Relaxed structures from a DFT study of W on Hf's site next to a vacancy of O in HfO2 (P21/c)

They can include metastable forms and reference structures, such as a clean host or a free molecule. Learned potentials proposed many of the starting structures, and made any amorphous part.

A periodic cell (Hf47O95W, charge +1, net moment 1 μB), relaxed in HSE06:
143
Lattice="-4.2463 10.3485 -5.2284 4.2463 10.3485 5.2284 11.134 -5.1742 -5.2284" pbc="T T T"
Hf 7.778 7.557 -8.94
O 6.218 6.419 -7.862
O 6.709 3.998 -7.679
O 6.693 9.095 -7.735
O 8.528 1.701 -7.056
O 3.433 6.861 -7.056
O 8.488 6.812 -7.038
Hf 5.125 2.824 -6.752
Hf -0.016 7.979 -6.753
Hf 5.114 7.991 -6.793
Hf 7.339 0.224 -6.312
Hf 2.213 5.392 -6.316
W 7.308 5.449 -6.33
Hf 2.213 10.564 -6.319
Hf 7.355 10.564 -6.324
O 9.049 -0.875 -6.02
O 3.915 4.275 -6.008
O 8.977 4.286 -5.982
O 9.036 9.43 -6.01
O -1.213 9.459 -6.012
O 3.921 9.47 -6.031
O 10.896 11.668 -5.355
O 10.881 -3.839 -5.308
O 10.897 1.338 -5.345
O 5.777 1.367 -5.338
O 0.652 6.502 -5.34
O 10.878 6.501 -5.344
O 5.781 11.65 -5.345
O 0.64 11.675 -5.338
O 6.277 3.916 -5.122
O 6.189 8.911 -5.13
O 1.111 9.019 -5.111
O 8.004 6.02 -4.515
O 3.009 6.095 -4.468
O 8.093 0.895 -4.435
O -2.166 11.244 -4.435
O 2.966 11.237 -4.439
O 8.084 11.207 -4.433
Hf 9.805 -0.198 -4.152
Hf 4.653 4.909 -4.137
Hf 9.79 4.949 -4.146
Hf -0.454 10.137 -4.138
Hf 4.664 10.127 -4.146
Hf 9.814 10.14 -4.142
Hf 9.79 15.307 -4.139
Hf 6.909 2.385 -3.697
Hf 12.026 2.374 -3.704
Hf 1.771 7.546 -3.702
Hf 12.025 7.542 -3.7
Hf 6.94 7.555 -3.716
Hf 1.777 12.72 -3.699
Hf 6.906 12.71 -3.693
Hf 12.042 12.719 -3.703
O 8.628 -1.708 -3.41
O 3.477 3.467 -3.397
O 8.601 3.493 -3.379
O 8.635 8.628 -3.414
O -1.651 8.661 -3.392
O 3.469 8.665 -3.399
O -1.654 13.804 -3.389
O 3.48 13.826 -3.395
O 8.636 13.808 -3.406
O 5.355 6.441 -2.85
O 5.331 1.258 -2.729
O 10.458 1.261 -2.731
O 0.199 6.438 -2.728
O 10.441 6.429 -2.737
O 0.198 11.609 -2.725
O 5.333 11.605 -2.729
O 10.461 11.632 -2.735
O 5.34 16.781 -2.725
O 5.808 -1.261 -2.497
O 0.671 3.917 -2.497
O 5.792 3.91 -2.495
O 10.931 3.914 -2.498
O 0.671 9.093 -2.492
O 5.815 9.093 -2.507
O 10.929 9.104 -2.498
O 0.663 14.26 -2.493
O 5.809 14.263 -2.497
O 2.516 1.695 -1.822
O 7.65 1.703 -1.827
O 12.78 1.687 -1.825
O 2.542 6.856 -1.843
O 7.669 6.855 -1.843
O 12.764 6.878 -1.818
O 2.522 12.048 -1.82
O 7.662 12.055 -1.82
O 2.527 17.222 -1.832
Hf -0.904 2.805 -1.525
Hf 4.228 2.79 -1.513
Hf 9.363 2.794 -1.519
Hf -0.924 8 -1.519
Hf 4.236 7.983 -1.544
Hf 9.369 7.977 -1.52
Hf -0.882 13.145 -1.518
Hf 4.234 13.151 -1.522
Hf 1.331 0.213 -1.077
Hf 1.332 5.395 -1.093
Hf 6.477 5.381 -1.101
Hf 11.585 5.383 -1.088
Hf 1.335 10.562 -1.088
Hf 6.465 10.567 -1.089
Hf 1.341 15.739 -1.097
O 3.034 4.276 -0.784
O 8.17 4.277 -0.777
O 13.298 4.285 -0.784
O 3.036 9.447 -0.786
O 8.176 9.464 -0.796
O 3.045 14.638 -0.786
O 4.901 6.493 -0.161
O 10.024 6.505 -0.112
O 4.885 11.677 -0.109
O 0.236 3.844 0.113
O 5.362 3.841 0.119
O 10.492 3.831 0.12
O 0.203 9.027 0.118
O 5.361 9.016 0.112
O 10.494 9.027 0.12
O 0.236 14.185 0.109
O 5.367 14.196 0.122
O 0.228 19.363 0.132
O 2.083 6.06 0.787
O 7.215 6.061 0.779
O 12.339 6.057 0.797
O 2.073 11.227 0.793
O 7.207 11.235 0.792
O 2.083 16.418 0.785
Hf 3.788 4.954 1.08
Hf 8.92 4.954 1.093
Hf 3.79 10.127 1.09
Hf 8.916 10.139 1.09
Hf 3.792 15.308 1.093
Hf 6.027 7.545 1.514
Hf 11.143 7.546 1.527
Hf 6.004 12.711 1.531
O 2.596 8.646 1.829
O 7.733 8.65 1.824
O 2.598 13.82 1.826
O 4.455 6.431 2.477
O 4.437 11.603 2.513
O 4.921 9.09 2.735
Hf 3.356 7.975 3.7

A periodic cell (Hf47O95W, net moment 2 μB), relaxed in HSE06:
143
Lattice="-4.2463 10.3485 -5.2284 4.2463 10.3485 5.2284 11.134 -5.1742 -5.2284" pbc="T T T"
Hf 7.791 7.529 -8.906
O 6.189 6.423 -7.881
O 6.687 3.945 -7.731
O 6.691 9.095 -7.724
O 8.524 1.699 -7.053
O 3.42 6.869 -7.044
O 8.516 6.866 -7.048
Hf 5.13 2.825 -6.761
Hf -0.015 7.975 -6.754
Hf 5.141 7.96 -6.762
Hf 7.34 0.218 -6.313
Hf 2.215 5.392 -6.313
W 7.242 5.449 -6.269
Hf 2.22 10.56 -6.316
Hf 7.35 10.567 -6.322
O 9.052 -0.882 -6.017
O 3.907 4.27 -6.011
O 8.983 4.287 -5.992
O -1.206 9.46 -6.02
O 3.924 9.464 -6.025
O 9.049 9.464 -6.016
O 10.894 11.678 -5.352
O 10.888 -3.847 -5.312
O 5.774 1.345 -5.343
O 10.894 1.34 -5.343
O 0.648 6.502 -5.339
O 10.895 6.501 -5.345
O 0.643 11.677 -5.343
O 5.774 11.66 -5.346
O 6.262 3.868 -5.127
O 6.202 8.946 -5.12
O 1.113 9.017 -5.11
O 2.998 6.085 -4.456
O 8.064 6.077 -4.489
O 8.092 0.884 -4.432
O -2.157 11.236 -4.445
O 2.962 11.237 -4.436
O 8.081 11.217 -4.435
Hf 4.671 4.93 -4.151
Hf 9.781 4.958 -4.16
Hf 9.807 -0.216 -4.142
Hf -0.452 10.134 -4.138
Hf 4.662 10.129 -4.146
Hf 9.81 10.139 -4.141
Hf 9.803 15.301 -4.129
Hf 6.906 2.374 -3.702
Hf 12.021 2.376 -3.706
Hf 1.768 7.543 -3.697
Hf 12.026 7.543 -3.7
Hf 6.931 7.553 -3.728
Hf 1.771 12.725 -3.699
Hf 6.901 12.712 -3.695
Hf 12.027 12.732 -3.698
O 8.633 -1.719 -3.407
O 3.487 3.465 -3.406
O 8.599 3.49 -3.387
O -1.643 8.648 -3.403
O 8.63 8.646 -3.406
O 3.468 8.661 -3.399
O -1.647 13.814 -3.407
O 3.481 13.826 -3.399
O 8.61 13.816 -3.408
O 5.35 6.444 -2.827
O 5.332 1.257 -2.731
O 10.456 1.26 -2.732
O 0.201 6.431 -2.726
O 10.45 6.431 -2.735
O 0.206 11.605 -2.73
O 5.327 11.608 -2.729
O 10.457 11.615 -2.734
O 5.337 16.78 -2.726
O 5.806 -1.26 -2.496
O 0.675 3.914 -2.493
O 5.799 3.917 -2.501
O 10.929 3.915 -2.499
O 0.671 9.092 -2.491
O 5.806 9.1 -2.503
O 10.935 9.096 -2.493
O 0.668 14.264 -2.499
O 5.803 14.265 -2.496
O 2.521 1.701 -1.823
O 7.65 1.703 -1.826
O 12.774 1.698 -1.826
O 2.535 6.863 -1.835
O 7.665 6.861 -1.837
O 12.772 6.875 -1.816
O 7.658 12.049 -1.824
O 2.524 12.05 -1.821
O 2.523 17.22 -1.829
Hf -0.895 2.801 -1.516
Hf 4.232 2.797 -1.521
Hf 9.362 2.799 -1.524
Hf -0.933 8.007 -1.515
Hf 4.236 7.984 -1.543
Hf 9.368 7.975 -1.524
Hf -0.917 13.132 -1.523
Hf 4.233 13.152 -1.523
Hf 1.333 0.214 -1.081
Hf 1.327 5.394 -1.087
Hf 6.475 5.387 -1.104
Hf 11.589 5.384 -1.086
Hf 1.335 10.565 -1.089
Hf 6.467 10.567 -1.09
Hf 1.331 15.734 -1.091
O 3.041 4.286 -0.793
O 8.169 4.281 -0.782
O 13.298 4.284 -0.785
O 3.041 9.454 -0.788
O 8.174 9.46 -0.791
O 3.041 14.638 -0.787
O 4.901 6.498 -0.154
O 10.023 6.502 -0.113
O 4.889 11.678 -0.111
O 0.238 3.841 0.121
O 5.364 3.843 0.114
O 10.487 3.834 0.118
O 0.214 9.029 0.116
O 5.362 9.016 0.113
O 10.495 9.019 0.122
O 0.235 14.189 0.118
O 5.362 14.196 0.124
O 0.236 19.366 0.111
O 2.083 6.063 0.789
O 7.213 6.06 0.782
O 12.337 6.05 0.8
O 2.083 11.232 0.792
O 7.207 11.23 0.794
O 2.077 16.411 0.79
Hf 3.79 4.955 1.081
Hf 8.921 4.956 1.091
Hf 3.793 10.13 1.087
Hf 8.92 10.135 1.089
Hf 3.785 15.309 1.095
Hf 6.025 7.544 1.517
Hf 11.156 7.544 1.534
Hf 6.014 12.717 1.53
O 2.598 8.649 1.824
O 7.733 8.645 1.823
O 2.603 13.818 1.831
O 4.452 6.433 2.481
O 4.444 11.603 2.51
O 4.923 9.091 2.727
Hf 3.354 7.978 3.697

A periodic cell (Hf47O95W, charge -1, net moment 3 μB), relaxed in HSE06:
143
Lattice="-4.2463 10.3485 -5.2284 4.2463 10.3485 5.2284 11.134 -5.1742 -5.2284" pbc="T T T"
Hf 7.758 7.503 -8.901
O 6.098 6.54 -8.075
O 6.647 3.886 -7.805
O 6.688 9.115 -7.731
O 8.519 1.726 -7.036
O 3.388 6.887 -7.047
O 8.5 6.878 -7.006
Hf 5.152 2.857 -6.778
Hf 5.145 7.948 -6.779
Hf -0.014 7.975 -6.759
Hf 7.337 0.224 -6.317
Hf 2.222 5.391 -6.31
Hf 2.226 10.554 -6.314
Hf 7.338 10.565 -6.316
O 9.053 -0.878 -6.029
O 3.927 4.291 -6.004
O 9.126 4.343 -6.027
O -1.193 9.464 -6.026
O 3.931 9.46 -6.021
O 9.066 9.498 -6.036
W 7.481 5.506 -5.846
O 10.912 -3.859 -5.378
O 10.901 1.334 -5.341
O 5.772 1.351 -5.345
O 0.64 6.504 -5.346
O 5.693 6.526 -5.3
O 10.91 6.504 -5.335
O 0.648 11.676 -5.344
O 5.77 11.682 -5.345
O 10.886 11.687 -5.337
O 6.279 3.86 -5.095
O 1.121 9.014 -5.11
O 6.257 9.023 -5.123
O 8.094 0.897 -4.444
O 2.949 6.044 -4.42
O -2.163 11.221 -4.439
O 2.965 11.232 -4.433
O 8.083 11.221 -4.422
Hf 4.677 10.122 -4.152
Hf 9.8 -0.218 -4.14
Hf 9.827 4.948 -4.15
Hf 4.686 4.964 -4.136
Hf -0.458 10.13 -4.138
Hf 9.803 10.135 -4.144
Hf 9.822 15.323 -4.115
Hf 6.903 2.369 -3.702
Hf 12.032 2.367 -3.693
Hf 1.771 7.542 -3.697
Hf 6.907 7.521 -3.741
Hf 12.032 7.546 -3.704
Hf 1.769 12.72 -3.697
Hf 6.905 12.722 -3.692
Hf 12.005 12.761 -3.687
O 8.634 8.584 -3.464
O 8.577 -1.663 -3.403
O 3.486 3.467 -3.403
O 8.613 3.492 -3.402
O -1.623 8.625 -3.419
O 3.484 8.639 -3.407
O -1.648 13.798 -3.396
O 3.476 13.83 -3.402
O 8.566 13.855 -3.402
O 5.332 1.252 -2.735
O 10.452 1.264 -2.731
O 0.202 6.427 -2.726
O 5.326 6.433 -2.71
O 10.457 6.423 -2.745
O 0.206 11.601 -2.728
O 5.327 11.606 -2.732
O 10.455 11.584 -2.725
O 5.324 16.78 -2.736
O 5.793 -1.255 -2.5
O 0.68 3.915 -2.494
O 5.799 3.91 -2.489
O 10.94 3.908 -2.486
O 0.686 9.09 -2.493
O 5.806 9.091 -2.511
O 10.925 9.081 -2.496
O 0.671 14.261 -2.493
O 5.796 14.269 -2.492
O 7.691 6.807 -1.916
O 2.527 1.699 -1.831
O 7.653 1.701 -1.826
O 12.771 1.716 -1.811
O 2.519 6.878 -1.809
O 12.772 6.881 -1.822
O 2.523 12.052 -1.821
O 7.662 12.057 -1.826
O 2.522 17.219 -1.83
Hf -0.888 2.801 -1.523
Hf 4.23 2.797 -1.526
Hf 9.362 2.804 -1.523
Hf -0.902 7.989 -1.525
Hf 4.238 7.974 -1.531
Hf 9.365 7.961 -1.547
Hf -0.933 13.134 -1.518
Hf 4.232 13.155 -1.526
Hf 1.337 0.21 -1.097
Hf 1.33 5.385 -1.08
Hf 6.457 5.384 -1.095
Hf 11.598 5.386 -1.079
Hf 1.335 10.565 -1.089
Hf 6.47 10.573 -1.106
Hf 1.324 15.737 -1.078
O 3.043 4.284 -0.785
O 8.159 4.275 -0.783
O 13.302 4.293 -0.789
O 8.167 9.443 -0.818
O 3.049 9.468 -0.798
O 3.039 14.64 -0.792
O 4.889 6.5 -0.111
O 10.006 6.508 -0.13
O 4.895 11.678 -0.125
O 0.228 3.83 0.121
O 5.363 3.843 0.121
O 10.48 3.847 0.118
O 0.259 9.019 0.136
O 5.368 9.013 0.104
O 10.486 9.025 0.11
O 0.234 14.192 0.122
O 5.356 14.191 0.117
O 0.253 19.371 0.083
O 2.077 6.042 0.807
O 7.222 6.082 0.762
O 12.314 6.057 0.789
O 2.091 11.233 0.792
O 7.21 11.227 0.781
O 2.069 16.4 0.799
Hf 3.785 4.94 1.103
Hf 8.919 4.96 1.085
Hf 3.8 10.132 1.077
Hf 8.921 10.133 1.077
Hf 3.781 15.316 1.088
Hf 6.016 7.544 1.523
Hf 11.15 7.549 1.527
Hf 6.025 12.722 1.521
O 2.613 8.642 1.817
O 7.728 8.648 1.815
O 2.609 13.814 1.82
O 4.447 6.427 2.502
O 4.455 11.606 2.483
O 4.929 9.091 2.714
Hf 3.354 7.985 3.704

A periodic cell (Hf47O95W, charge +1, net moment 1 μB), relaxed in DD-r2SCAN (22% exact exchange):
143
Lattice="-4.2408 10.328 -5.2028 4.2408 10.328 5.2028 11.0645 -5.164 -5.2028" pbc="T T T"
Hf 7.714 7.546 -8.897
O 6.158 6.408 -7.822
O 6.645 9.081 -7.702
O 6.658 3.994 -7.649
O 8.452 1.719 -7.004
O 8.421 6.816 -6.992
O 3.382 6.87 -7.004
Hf 5.07 7.977 -6.761
Hf 5.082 2.815 -6.719
Hf -0.033 7.962 -6.72
Hf 7.284 0.222 -6.282
Hf 2.182 5.38 -6.286
W 7.252 5.438 -6.298
Hf 2.182 10.542 -6.288
Hf 7.298 10.541 -6.292
O 9.002 -0.852 -6.009
O 3.896 4.29 -5.998
O 8.93 4.293 -5.964
O 8.987 9.431 -5.997
O -1.209 9.461 -6.001
O 3.9 9.475 -6.02
O 10.807 -3.827 -5.279
O 10.822 1.34 -5.314
O 5.727 1.365 -5.307
O 0.627 6.493 -5.309
O 10.805 6.492 -5.313
O 5.732 11.632 -5.313
O 10.821 11.649 -5.324
O 0.616 11.657 -5.308
O 6.238 3.901 -5.102
O 6.153 8.896 -5.111
O 1.099 9.002 -5.091
O 7.942 5.997 -4.477
O 8.028 0.875 -4.396
O 2.967 6.064 -4.429
O -2.18 11.206 -4.4
O 2.925 11.197 -4.399
O 8.017 11.165 -4.393
Hf 9.748 -0.192 -4.132
Hf 4.623 4.903 -4.119
Hf 9.733 4.944 -4.125
Hf -0.461 10.122 -4.118
Hf 4.632 10.114 -4.126
Hf 9.756 10.125 -4.122
Hf 9.733 15.282 -4.119
Hf 6.863 2.384 -3.68
Hf 11.955 2.374 -3.686
Hf 1.75 7.536 -3.684
Hf 6.897 7.547 -3.695
Hf 11.955 7.532 -3.683
Hf 1.757 12.7 -3.682
Hf 6.861 12.691 -3.676
Hf 11.97 12.7 -3.684
O 8.591 -1.723 -3.412
O 3.465 3.443 -3.4
O 8.562 3.47 -3.378
O -1.64 8.629 -3.391
O 3.457 8.63 -3.401
O 8.6 8.593 -3.414
O -1.642 13.762 -3.39
O 3.469 13.78 -3.397
O 8.598 13.761 -3.408
O 5.316 6.429 -2.832
O 5.291 1.255 -2.711
O 10.393 1.258 -2.713
O 0.184 6.425 -2.709
O 10.377 6.416 -2.718
O 0.184 11.585 -2.707
O 5.293 11.582 -2.711
O 10.396 11.607 -2.716
O 5.3 16.747 -2.707
O 5.779 -1.255 -2.49
O 0.668 3.913 -2.491
O 5.764 3.907 -2.488
O 10.877 3.91 -2.491
O 0.667 9.078 -2.485
O 5.787 9.08 -2.501
O 10.877 9.09 -2.491
O 0.66 14.236 -2.487
O 5.781 14.239 -2.49
O 2.486 1.714 -1.797
O 7.594 1.722 -1.799
O 12.699 1.704 -1.798
O 2.511 6.864 -1.817
O 7.613 6.864 -1.816
O 12.683 6.887 -1.792
O 2.491 12.046 -1.793
O 7.605 12.053 -1.794
O 2.495 17.21 -1.806
Hf -0.901 2.798 -1.518
Hf 4.206 2.784 -1.506
Hf 9.315 2.788 -1.511
Hf -0.921 7.983 -1.512
Hf 4.214 7.965 -1.539
Hf 9.323 7.96 -1.512
Hf -0.88 13.118 -1.512
Hf 4.211 13.124 -1.515
Hf 1.32 0.212 -1.074
Hf 1.321 5.383 -1.089
Hf 6.44 5.369 -1.096
Hf 11.525 5.371 -1.083
Hf 1.325 10.54 -1.083
Hf 6.43 10.544 -1.084
Hf 1.33 15.706 -1.092
O 3.031 4.289 -0.799
O 8.143 4.292 -0.791
O 13.245 4.298 -0.799
O 3.035 9.449 -0.8
O 8.149 9.467 -0.811
O 3.042 14.631 -0.801
O 4.87 6.484 -0.156
O 9.969 6.496 -0.106
O 4.855 11.658 -0.104
O 0.243 3.837 0.107
O 5.344 3.833 0.113
O 10.448 3.824 0.115
O 0.211 9.01 0.113
O 5.343 8.998 0.105
O 10.451 9.008 0.114
O 0.243 14.158 0.103
O 5.349 14.168 0.116
O 0.234 19.326 0.125
O 2.061 6.031 0.8
O 7.168 6.032 0.793
O 12.267 6.027 0.811
O 2.053 11.187 0.806
O 7.161 11.195 0.804
O 2.061 16.369 0.799
Hf 3.776 4.95 1.074
Hf 8.882 4.949 1.087
Hf 3.777 10.112 1.084
Hf 8.879 10.124 1.084
Hf 3.778 15.283 1.087
Hf 6.001 7.536 1.506
Hf 11.092 7.536 1.519
Hf 5.978 12.691 1.522
O 2.604 8.611 1.803
O 7.716 8.615 1.797
O 2.605 13.775 1.799
O 4.435 6.418 2.47
O 4.417 11.579 2.504
O 4.912 9.075 2.715
Hf 3.352 7.958 3.681

A periodic cell (Hf47O95W, net moment 2 μB), relaxed in DD-r2SCAN (22% exact exchange):
143
Lattice="-4.2408 10.328 -5.2028 4.2408 10.328 5.2028 11.0645 -5.164 -5.2028" pbc="T T T"
Hf 7.726 7.519 -8.865
O 6.13 6.412 -7.843
O 6.635 3.94 -7.696
O 6.643 9.081 -7.691
O 8.449 1.715 -7.002
O 3.37 6.876 -6.992
O 8.446 6.87 -7.002
Hf 5.087 2.814 -6.728
Hf 5.096 7.945 -6.731
Hf -0.033 7.958 -6.721
Hf 7.285 0.215 -6.283
Hf 2.183 5.379 -6.283
Hf 2.189 10.537 -6.285
Hf 7.293 10.543 -6.291
W 7.186 5.44 -6.236
O 9.005 -0.86 -6.005
O 3.884 4.282 -6
O 8.935 4.292 -5.974
O -1.203 9.463 -6.009
O 3.902 9.467 -6.014
O 9.001 9.464 -6.005
O 10.814 -3.836 -5.283
O 5.724 1.342 -5.312
O 10.819 1.341 -5.312
O 0.623 6.493 -5.308
O 10.821 6.492 -5.314
O 5.724 11.641 -5.314
O 0.618 11.658 -5.312
O 10.819 11.659 -5.321
O 6.22 3.852 -5.105
O 6.166 8.93 -5.102
O 1.1 8.999 -5.09
O 8.027 0.864 -4.393
O 2.956 6.054 -4.418
O 8.002 6.052 -4.448
O -2.172 11.197 -4.409
O 2.921 11.196 -4.397
O 8.014 11.175 -4.395
Hf 9.75 -0.21 -4.121
Hf 4.639 4.923 -4.133
Hf 9.724 4.952 -4.14
Hf -0.46 10.119 -4.118
Hf 4.63 10.114 -4.125
Hf 9.752 10.123 -4.121
Hf 9.745 15.276 -4.108
Hf 6.86 2.373 -3.685
Hf 11.951 2.376 -3.688
Hf 1.747 7.532 -3.68
Hf 6.887 7.545 -3.708
Hf 11.955 7.533 -3.683
Hf 1.751 12.704 -3.681
Hf 6.855 12.692 -3.678
Hf 11.955 12.712 -3.68
O 8.594 -1.733 -3.408
O 3.475 3.44 -3.408
O 8.559 3.466 -3.385
O -1.632 8.616 -3.402
O 3.456 8.625 -3.401
O 8.592 8.612 -3.405
O -1.634 13.771 -3.408
O 3.469 13.779 -3.4
O 8.573 13.768 -3.411
O 5.31 6.431 -2.809
O 5.292 1.254 -2.713
O 10.391 1.257 -2.713
O 0.185 6.418 -2.708
O 10.385 6.417 -2.717
O 0.192 11.581 -2.712
O 5.286 11.584 -2.711
O 10.391 11.59 -2.715
O 5.297 16.746 -2.708
O 5.777 -1.254 -2.489
O 0.671 3.91 -2.487
O 5.77 3.913 -2.494
O 10.875 3.911 -2.492
O 0.667 9.077 -2.484
O 5.778 9.085 -2.497
O 10.882 9.081 -2.486
O 0.665 14.24 -2.492
O 5.775 14.24 -2.489
O 2.49 1.719 -1.798
O 7.594 1.72 -1.798
O 12.693 1.716 -1.799
O 2.504 6.871 -1.809
O 7.608 6.87 -1.81
O 12.691 6.883 -1.79
O 2.493 12.048 -1.794
O 7.601 12.045 -1.799
O 2.492 17.207 -1.803
Hf -0.893 2.794 -1.509
Hf 4.209 2.791 -1.514
Hf 9.313 2.792 -1.516
Hf -0.93 7.989 -1.508
Hf 4.214 7.965 -1.537
Hf 9.32 7.957 -1.515
Hf -0.913 13.105 -1.517
Hf 4.209 13.125 -1.516
Hf 1.322 0.212 -1.078
Hf 1.316 5.381 -1.082
Hf 6.438 5.375 -1.099
Hf 11.528 5.371 -1.082
Hf 1.324 10.542 -1.084
Hf 6.43 10.544 -1.085
Hf 1.32 15.701 -1.086
O 3.038 4.299 -0.807
O 8.141 4.295 -0.796
O 13.246 4.297 -0.799
O 3.039 9.456 -0.803
O 8.146 9.462 -0.805
O 3.039 14.631 -0.801
O 4.87 6.488 -0.148
O 9.967 6.492 -0.107
O 4.859 11.659 -0.106
O 0.244 3.833 0.115
O 5.345 3.835 0.107
O 10.443 3.826 0.112
O 0.222 9.011 0.11
O 5.344 8.997 0.106
O 10.451 8.999 0.116
O 0.241 14.161 0.112
O 5.343 14.167 0.117
O 0.242 19.327 0.106
O 2.061 6.033 0.802
O 7.165 6.029 0.796
O 12.265 6.02 0.814
O 2.062 11.191 0.805
O 7.161 11.19 0.807
O 2.055 16.361 0.804
Hf 3.777 4.95 1.075
Hf 8.883 4.952 1.085
Hf 3.78 10.114 1.082
Hf 8.882 10.119 1.083
Hf 3.771 15.284 1.089
Hf 5.999 7.534 1.509
Hf 11.105 7.533 1.525
Hf 5.988 12.697 1.521
O 2.605 8.613 1.797
O 7.715 8.609 1.796
O 2.609 13.772 1.803
O 4.431 6.42 2.474
O 4.424 11.579 2.502
O 4.914 9.076 2.708
Hf 3.35 7.96 3.679

A periodic cell (Hf47O95W, charge -1, net moment 3 μB), relaxed in DD-r2SCAN (22% exact exchange):
143
Lattice="-4.2408 10.328 -5.2028 4.2408 10.328 5.2028 11.0645 -5.164 -5.2028" pbc="T T T"
Hf 7.695 7.493 -8.857
O 6.045 6.524 -8.022
O 6.601 3.887 -7.758
O 6.638 9.099 -7.697
O 8.445 1.742 -6.984
O 3.336 6.895 -6.994
O 8.435 6.884 -6.967
Hf 5.109 2.848 -6.74
Hf 5.098 7.932 -6.743
Hf -0.031 7.958 -6.725
Hf 7.282 0.222 -6.287
Hf 2.189 5.379 -6.28
Hf 2.194 10.532 -6.283
Hf 7.283 10.541 -6.285
O 9.006 -0.855 -6.017
O 3.9 4.302 -5.991
O 9.082 4.348 -6.013
O -1.19 9.467 -6.013
O 3.907 9.463 -6.007
O 9.019 9.499 -6.023
W 7.425 5.493 -5.824
O 10.837 -3.848 -5.344
O 5.721 1.347 -5.314
O 10.827 1.335 -5.309
O 0.614 6.495 -5.314
O 5.64 6.518 -5.268
O 10.837 6.495 -5.305
O 0.623 11.657 -5.312
O 5.721 11.661 -5.313
O 10.812 11.668 -5.305
O 6.229 3.844 -5.071
O 1.107 8.996 -5.09
O 6.218 9.004 -5.102
O 8.029 0.878 -4.405
O 2.906 6.014 -4.381
O -2.176 11.184 -4.404
O 2.925 11.192 -4.393
O 8.017 11.179 -4.383
Hf 9.743 -0.213 -4.119
Hf 9.766 4.943 -4.132
Hf 4.649 4.956 -4.115
Hf -0.466 10.115 -4.117
Hf 4.644 10.107 -4.13
Hf 9.744 10.12 -4.122
Hf 9.765 15.297 -4.091
Hf 6.855 2.368 -3.683
Hf 11.962 2.368 -3.675
Hf 1.751 7.532 -3.678
Hf 6.86 7.511 -3.723
Hf 11.961 7.535 -3.686
Hf 1.749 12.699 -3.678
Hf 6.86 12.701 -3.673
Hf 11.936 12.74 -3.667
O 8.595 8.551 -3.463
O 8.538 -1.677 -3.403
O 3.472 3.441 -3.403
O 8.571 3.47 -3.4
O -1.61 8.591 -3.419
O 3.472 8.603 -3.407
O -1.635 13.757 -3.398
O 3.464 13.784 -3.401
O 8.533 13.805 -3.404
O 5.291 1.249 -2.715
O 10.387 1.261 -2.712
O 0.188 6.413 -2.707
O 5.287 6.417 -2.692
O 10.393 6.409 -2.727
O 0.193 11.578 -2.71
O 5.287 11.582 -2.712
O 10.391 11.563 -2.706
O 5.283 16.746 -2.716
O 5.765 -1.249 -2.492
O 0.675 3.91 -2.487
O 5.768 3.905 -2.479
O 10.885 3.904 -2.479
O 0.683 9.075 -2.486
O 5.778 9.074 -2.503
O 10.87 9.067 -2.489
O 0.669 14.237 -2.485
O 5.768 14.244 -2.485
O 7.634 6.813 -1.889
O 2.495 1.716 -1.805
O 7.597 1.717 -1.799
O 12.69 1.734 -1.784
O 2.488 6.885 -1.783
O 12.691 6.889 -1.794
O 2.493 12.05 -1.793
O 7.606 12.052 -1.799
O 2.491 17.207 -1.802
Hf -0.887 2.793 -1.515
Hf 4.207 2.789 -1.516
Hf 9.314 2.797 -1.515
Hf 9.317 7.943 -1.539
Hf -0.898 7.97 -1.517
Hf 4.215 7.956 -1.523
Hf -0.927 13.108 -1.512
Hf 4.209 13.127 -1.517
Hf 1.326 0.209 -1.091
Hf 1.319 5.372 -1.074
Hf 6.42 5.37 -1.088
Hf 11.537 5.373 -1.074
Hf 1.325 10.542 -1.083
Hf 6.434 10.55 -1.1
Hf 1.313 15.705 -1.071
O 3.04 4.297 -0.798
O 8.13 4.286 -0.794
O 13.25 4.306 -0.802
O 8.138 9.442 -0.829
O 3.047 9.47 -0.811
O 3.036 14.633 -0.804
O 4.859 6.491 -0.105
O 9.951 6.497 -0.124
O 4.865 11.657 -0.118
O 0.234 3.823 0.116
O 5.343 3.835 0.117
O 10.437 3.838 0.113
O 0.266 9.001 0.13
O 5.349 8.994 0.1
O 10.442 9.004 0.105
O 0.241 14.164 0.117
O 5.336 14.163 0.112
O 0.258 19.333 0.083
O 2.055 6.014 0.82
O 12.245 6.027 0.805
O 7.176 6.051 0.777
O 2.069 11.191 0.807
O 7.163 11.186 0.795
O 2.047 16.349 0.815
Hf 3.772 4.937 1.098
Hf 8.881 4.954 1.081
Hf 3.786 10.116 1.074
Hf 8.882 10.117 1.073
Hf 3.767 15.289 1.084
Hf 5.99 7.533 1.517
Hf 11.098 7.538 1.519
Hf 5.998 12.701 1.513
O 2.62 8.606 1.792
O 7.709 8.613 1.791
O 2.616 13.768 1.794
O 4.426 6.414 2.496
O 4.433 11.582 2.477
O 4.919 9.077 2.698
Hf 3.35 7.967 3.688
